Relaxed crystal structures

RbYHgS3 (P21/m), relaxed in r2SCAN+rVV10:
{"group": "P2_1/m", "cell": {"a": 10.256, "b": 4.163, "c": 8.018, "beta": 91.67}, "sites": [["Rb", "2e", 0.8391, 0.25, 0.4243], ["Y", "2e", 0.1616, 0.25, 0.077], ["Hg", "2e", 0.5033, 0.25, 0.2122], ["S", "2e", 0.3153, 0.25, 0.3611], ["S", "2e", 0.9839, 0.25, 0.8085], ["S", "2e", 0.6936, 0.25, 0.0587]]}

RbYHgS3 (P21/m), relaxed in r2SCAN+rVV10:
{"group": "P2_1/m", "cell": {"a": 11.162, "b": 4.104, "c": 8.137, "beta": 116.14}, "sites": [["Rb", "2e", 0.169, 0.25, 0.5373], ["Y", "2e", 0.8366, 0.25, 0.9642], ["Hg", "2e", 0.4768, 0.25, 0.1748], ["S", "2e", 0.6726, 0.25, 0.132], ["S", "2e", 0.011, 0.25, 0.8131], ["S", "2e", 0.3079, 0.25, 0.2729]]}

NaYHgS3 (P21/m), relaxed in r2SCAN+rVV10:
{"group": "P2_1/m", "cell": {"a": 11.095, "b": 4.02, "c": 7.081, "beta": 118.76}, "sites": [["Na", "2e", 0.1588, 0.25, 0.547], ["Y", "2e", 0.8333, 0.25, 0.9589], ["Hg", "2e", 0.4956, 0.25, 0.2294], ["S", "2e", 0.6835, 0.25, 0.163], ["S", "2e", 0.0017, 0.25, 0.7773], ["S", "2e", 0.3194, 0.25, 0.3264]]}

KHgScSe3 (P21/m), relaxed in r2SCAN+rVV10:
{"group": "P2_1/m", "cell": {"a": 11.252, "b": 4.049, "c": 8.177, "beta": 116.82}, "sites": [["K", "2e", 0.1607, 0.25, 0.5299], ["Sc", "2e", 0.8397, 0.25, 0.9578], ["Hg", "2e", 0.4726, 0.25, 0.1632], ["Se", "2e", 0.689, 0.25, 0.1465], ["Se", "2e", 0.0112, 0.25, 0.8125], ["Se", "2e", 0.3035, 0.25, 0.2787]]}

KHgScS3 (P21/m), relaxed in r2SCAN+rVV10:
{"group": "P2_1/m", "cell": {"a": 10.798, "b": 3.888, "c": 7.778, "beta": 115.24}, "sites": [["K", "2e", 0.1598, 0.25, 0.5294], ["Sc", "2e", 0.8422, 0.25, 0.9685], ["Hg", "2e", 0.484, 0.25, 0.1869], ["S", "2e", 0.6882, 0.25, 0.1487], ["S", "2e", 0.0104, 0.25, 0.8145], ["S", "2e", 0.2976, 0.25, 0.2654]]}

CsHgScS3 (Cmcm), relaxed in r2SCAN+rVV10:
{"group": "Cmcm", "cell": {"a": 3.933, "b": 15.503, "c": 10.341}, "sites": [["Cs", "4c", 0, 0.2633, 0.25], ["Sc", "4a", 0, 0, 0], ["Hg", "4c", 0, 0.5585, 0.25], ["S", "4c", 0, 0.9479, 0.25], ["S", "8f", 0, 0.3871, 0.5292]]}
